Relaxed crystal structures

CuAlO2 (R-3m), relaxed in vdW-DF-cx:
{"group": "R-3m", "cell": {"a": 2.855, "c": 16.995}, "sites": [["Cu", "3a", 0, 0, 0], ["Al", "3b", 0, 0, 0.5], ["O", "6c", 0, 0, 0.1097]]}

AuAlO2 (R-3m), relaxed in vdW-DF-cx:
{"group": "R-3m", "cell": {"a": 2.902, "c": 18.359}, "sites": [["Au", "3a", 0, 0, 0], ["Al", "3b", 0, 0, 0.5], ["O", "6c", 0, 0, 0.115]]}

CuInO2 (R-3m), relaxed in vdW-DF-cx:
{"group": "R-3m", "cell": {"a": 3.308, "c": 17.393}, "sites": [["Cu", "3a", 0, 0, 0], ["In", "3b", 0, 0, 0.5], ["O", "6c", 0, 0, 0.1054]]}

AuInO2 (R-3m), relaxed in vdW-DF-cx:
{"group": "R-3m", "cell": {"a": 3.311, "c": 18.6}, "sites": [["Au", "3a", 0, 0, 0], ["In", "3b", 0, 0, 0.5], ["O", "6c", 0, 0, 0.1101]]}

AuAlO2 (I-4m2), relaxed in vdW-DF-cx:
{"group": "I-4m2", "cell": {"a": 3.037, "c": 11.901}, "sites": [["Al", "2a", 0, 0, 0], ["Au", "2c", 0, 0.5, 0.25], ["O", "4f", 0, 0.5, 0.0775]]}

TlAuO2 (Cmcm), relaxed in vdW-DF-cx:
{"group": "Cmcm", "cell": {"a": 6.027, "b": 9.536, "c": 6.014}, "sites": [["Tl", "4c", 0, 0.1537, 0.25], ["Au", "4c", 0, 0.4958, 0.25], ["O", "8e", 0.2768, 0, 0]]}

CuBO2 (R-3m), relaxed in vdW-DF-cx:
{"group": "R-3m", "cell": {"a": 2.517, "c": 16.564}, "sites": [["Cu", "3a", 0, 0, 0], ["B", "3b", 0, 0, 0.5], ["O", "6c", 0, 0, 0.1139]]}

CuBS2 (I-42d), relaxed in vdW-DF-cx:
{"group": "I-42d", "cell": {"a": 4.976, "c": 9.032}, "sites": [["Cu", "4a", 0, 0, 0], ["B", "4b", 0, 0, 0.5], ["S", "8d", 0.3021, 0.25, 0.125]]}

AuAlS2 (R-3m), relaxed in vdW-DF-cx:
{"group": "R-3m", "cell": {"a": 3.526, "c": 21.441}, "sites": [["Au", "3a", 0, 0, 0], ["Al", "3b", 0, 0, 0.5], ["S", "6c", 0, 0, 0.1072]]}

AuAlS2 (I-42d), relaxed in vdW-DF-cx:
{"group": "I-42d", "cell": {"a": 5.599, "c": 10.539}, "sites": [["Au", "4a", 0, 0, 0], ["Al", "4b", 0, 0, 0.5], ["S", "8d", 0.285, 0.25, 0.125]]}
